Relaxed structures from a DFT study of the reaction As (adatom) + Ge (top layer) → As (top layer) + Ge (adatom) (incorporation of an adatom) on clean Si(001)-2×1, with its top layer of Ge

They can include metastable forms and reference structures, such as a clean host or a free molecule. Learned potentials proposed many of the starting structures, and made any amorphous part.

A slab (AsGe16H32Si96, net moment 1 μB), relaxed in r2SCAN+rVV10 with the first 64 atoms held:
145
Lattice="15.3748 0 0 0 15.3748 0 0 0 22.5" pbc="T T F"
H 1.922 0.789 6
H 5.766 0.789 6
H 9.609 0.789 6
H 13.453 0.789 6
H 1.922 3.055 6
H 5.766 3.055 6
H 9.609 3.055 6
H 13.453 3.055 6
H 1.922 4.633 6
H 5.766 4.633 6
H 9.609 4.633 6
H 13.453 4.633 6
H 1.922 6.899 6
H 5.766 6.899 6
H 9.609 6.899 6
H 13.453 6.899 6
H 1.922 8.476 6
H 5.766 8.476 6
H 9.609 8.476 6
H 13.453 8.476 6
H 1.922 10.742 6
H 5.766 10.742 6
H 9.609 10.742 6
H 13.453 10.742 6
H 1.922 12.32 6
H 5.766 12.32 6
H 9.609 12.32 6
H 13.453 12.32 6
H 1.922 14.586 6
H 5.766 14.586 6
H 9.609 14.586 6
H 13.453 14.586 6
Si 1.922 1.922 6.968
Si 5.766 1.922 6.968
Si 9.609 1.922 6.968
Si 13.453 1.922 6.968
Si 1.922 5.766 6.968
Si 5.766 5.766 6.968
Si 9.609 5.766 6.968
Si 13.453 5.766 6.968
Si 1.922 9.609 6.968
Si 5.766 9.609 6.968
Si 9.609 9.609 6.968
Si 13.453 9.609 6.968
Si 1.922 13.453 6.968
Si 5.766 13.453 6.968
Si 9.609 13.453 6.968
Si 13.453 13.453 6.968
Si 0 1.922 8.327
Si 3.844 1.922 8.327
Si 7.687 1.922 8.327
Si 11.531 1.922 8.327
Si 0 5.766 8.327
Si 3.844 5.766 8.327
Si 7.687 5.766 8.327
Si 11.531 5.766 8.327
Si 0 9.609 8.327
Si 3.844 9.609 8.327
Si 7.687 9.609 8.327
Si 11.531 9.609 8.327
Si 0 13.453 8.327
Si 3.844 13.453 8.327
Si 7.687 13.453 8.327
Si 11.531 13.453 8.327
Si 0 0.01 9.666
Si 3.887 0.004 9.676
Si 7.67 0.002 9.68
Si 11.574 0.001 9.678
Si 3.863 3.846 9.689
Si 7.649 3.838 9.698
Si 11.539 3.837 9.693
Si 15.321 3.844 9.689
Si 3.888 7.686 9.681
Si 7.678 7.688 9.691
Si 11.579 7.69 9.687
Si 15.35 7.691 9.696
Si 3.858 11.525 9.681
Si 7.643 11.53 9.686
Si 11.545 11.532 9.679
Si 15.333 11.522 9.673
Si 1.943 0.004 10.962
Si 1.9 3.849 10.964
Si 9.594 3.84 11.003
Si 1.942 7.688 10.967
Si 9.638 7.69 10.979
Si 1.901 11.524 10.961
Si 9.593 11.495 10.969
Si 9.624 15.366 10.966
Si 5.779 0.013 11.103
Si 13.491 0.031 11.075
Si 5.75 3.862 11.131
Si 13.421 3.859 11.13
Si 5.779 7.674 11.112
Si 13.462 7.702 11.139
Si 5.743 11.506 11.111
Si 13.44 11.502 11.092
Si 1.924 1.925 12.298
Si 9.628 1.882 12.341
Si 1.922 5.768 12.307
Si 9.601 5.773 12.318
Si 1.916 9.61 12.309
Si 9.642 9.607 12.333
Si 9.571 13.43 12.273
Si 1.906 13.451 12.286
Si 13.507 13.467 12.396
Si 5.752 1.93 12.51
Si 13.472 1.925 12.516
Si 5.795 5.777 12.546
Si 13.431 5.779 12.534
Si 5.764 9.585 12.517
Si 5.691 13.45 12.46
Si 13.409 9.62 12.557
Si 11.506 13.508 13.588
Si 7.678 13.363 13.707
Si 3.763 1.795 13.797
Si 11.495 1.861 13.831
Si 0.082 2.066 13.796
Si 7.736 2.104 13.805
Si 0.066 5.65 13.791
Si 7.815 5.788 13.809
Si 3.779 5.9 13.795
Si 11.435 5.959 13.816
Si 3.77 9.466 13.801
Si 7.785 9.466 13.751
Si 0.056 9.744 13.791
Si 0.054 13.332 13.771
Si 3.736 13.574 13.783
Si 11.414 9.539 13.874
Ge 0.919 0.003 14.593
Ge 8.476 0.017 14.61
Ge 2.912 3.853 14.605
Ge 10.573 3.915 14.631
Ge 0.925 7.699 14.61
Ge 2.896 11.515 14.599
Ge 8.328 11.46 14.985
Ge 10.82 11.579 15.063
As 8.201 7.668 15.231
Ge 10.892 15.315 15.19
Ge 0.527 3.859 15.408
Ge 8.19 3.925 15.367
Ge 3.309 7.681 15.415
Ge 10.831 7.715 15.442
Ge 0.5 11.546 15.394
Ge 3.304 15.367 15.403
Ge 12.284 13.341 15.977

A slab (AsGe16H32Si96, net moment 1 μB), relaxed in r2SCAN+rVV10 with the first 64 atoms held:
145
Lattice="15.3748 0 0 0 15.3748 0 0 0 22.5" pbc="T T F"
H 1.922 0.789 6
H 5.766 0.789 6
H 9.609 0.789 6
H 13.453 0.789 6
H 1.922 3.055 6
H 5.766 3.055 6
H 9.609 3.055 6
H 13.453 3.055 6
H 1.922 4.633 6
H 5.766 4.633 6
H 9.609 4.633 6
H 13.453 4.633 6
H 1.922 6.899 6
H 5.766 6.899 6
H 9.609 6.899 6
H 13.453 6.899 6
H 1.922 8.476 6
H 5.766 8.476 6
H 9.609 8.476 6
H 13.453 8.476 6
H 1.922 10.742 6
H 5.766 10.742 6
H 9.609 10.742 6
H 13.453 10.742 6
H 1.922 12.32 6
H 5.766 12.32 6
H 9.609 12.32 6
H 13.453 12.32 6
H 1.922 14.586 6
H 5.766 14.586 6
H 9.609 14.586 6
H 13.453 14.586 6
Si 1.922 1.922 6.968
Si 5.766 1.922 6.968
Si 9.609 1.922 6.968
Si 13.453 1.922 6.968
Si 1.922 5.766 6.968
Si 5.766 5.766 6.968
Si 9.609 5.766 6.968
Si 13.453 5.766 6.968
Si 1.922 9.609 6.968
Si 5.766 9.609 6.968
Si 9.609 9.609 6.968
Si 13.453 9.609 6.968
Si 1.922 13.453 6.968
Si 5.766 13.453 6.968
Si 9.609 13.453 6.968
Si 13.453 13.453 6.968
Si 0 1.922 8.327
Si 3.844 1.922 8.327
Si 7.687 1.922 8.327
Si 11.531 1.922 8.327
Si 0 5.766 8.327
Si 3.844 5.766 8.327
Si 7.687 5.766 8.327
Si 11.531 5.766 8.327
Si 0 9.609 8.327
Si 3.844 9.609 8.327
Si 7.687 9.609 8.327
Si 11.531 9.609 8.327
Si 0 13.453 8.327
Si 3.844 13.453 8.327
Si 7.687 13.453 8.327
Si 11.531 13.453 8.327
Si 3.884 0.005 9.674
Si 7.672 0.002 9.682
Si 11.576 0 9.685
Si 15.363 0.005 9.675
Si 3.862 3.847 9.69
Si 7.643 3.842 9.694
Si 11.537 3.839 9.692
Si 15.319 3.843 9.688
Si 3.894 7.688 9.683
Si 7.67 7.689 9.684
Si 11.583 7.69 9.683
Si 15.362 7.687 9.686
Si 3.86 11.526 9.683
Si 7.645 11.528 9.683
Si 11.553 11.53 9.676
Si 15.327 11.528 9.683
Si 1.94 0.004 10.96
Si 1.897 3.848 10.964
Si 9.586 3.843 10.991
Si 1.947 7.686 10.966
Si 9.63 7.679 10.959
Si 1.902 11.528 10.963
Si 9.601 11.508 10.956
Si 9.625 15.373 10.972
Si 5.777 0.023 11.096
Si 13.481 0.018 11.102
Si 13.42 3.847 11.128
Si 5.748 3.863 11.131
Si 5.785 7.684 11.12
Si 13.476 7.681 11.119
Si 5.749 11.515 11.114
Si 13.431 11.521 11.116
Si 1.918 1.924 12.297
Si 9.615 1.902 12.337
Si 1.921 5.767 12.308
Si 9.593 5.777 12.306
Si 1.924 9.609 12.304
Si 9.633 9.61 12.304
Si 9.626 13.425 12.271
Si 1.917 13.455 12.291
Si 5.755 1.933 12.513
Si 13.448 1.921 12.527
Si 5.792 5.782 12.543
Si 13.432 5.767 12.527
Si 5.779 9.6 12.529
Si 13.437 9.596 12.519
Si 5.711 13.465 12.455
Si 13.479 13.469 12.469
Si 7.71 13.412 13.679
Si 11.479 13.536 13.708
Si 3.762 1.801 13.791
Si 11.463 1.81 13.839
Si 0.073 2.055 13.794
Si 7.736 2.103 13.812
Si 0.063 5.638 13.793
Si 7.81 5.791 13.803
Si 3.778 5.904 13.797
Si 11.428 5.908 13.798
Si 11.432 9.41 13.794
Si 3.776 9.474 13.8
Si 7.816 9.484 13.767
Si 0.066 9.731 13.786
Si 0.072 13.328 13.781
Si 3.757 13.588 13.786
Ge 0.933 0.002 14.598
Ge 8.594 0.042 14.586
Ge 2.909 3.856 14.604
Ge 10.565 3.863 14.61
Ge 0.928 7.685 14.608
Ge 2.908 11.528 14.594
Ge 11.066 11.507 14.863
Ge 8.246 11.517 15.034
As 8.206 7.671 15.232
Ge 10.974 15.283 15.348
Ge 3.317 0.005 15.405
Ge 0.525 3.848 15.406
Ge 8.189 3.931 15.366
Ge 3.312 7.687 15.415
Ge 10.844 7.668 15.417
Ge 0.52 11.531 15.394
Ge 9.795 12.579 16.621
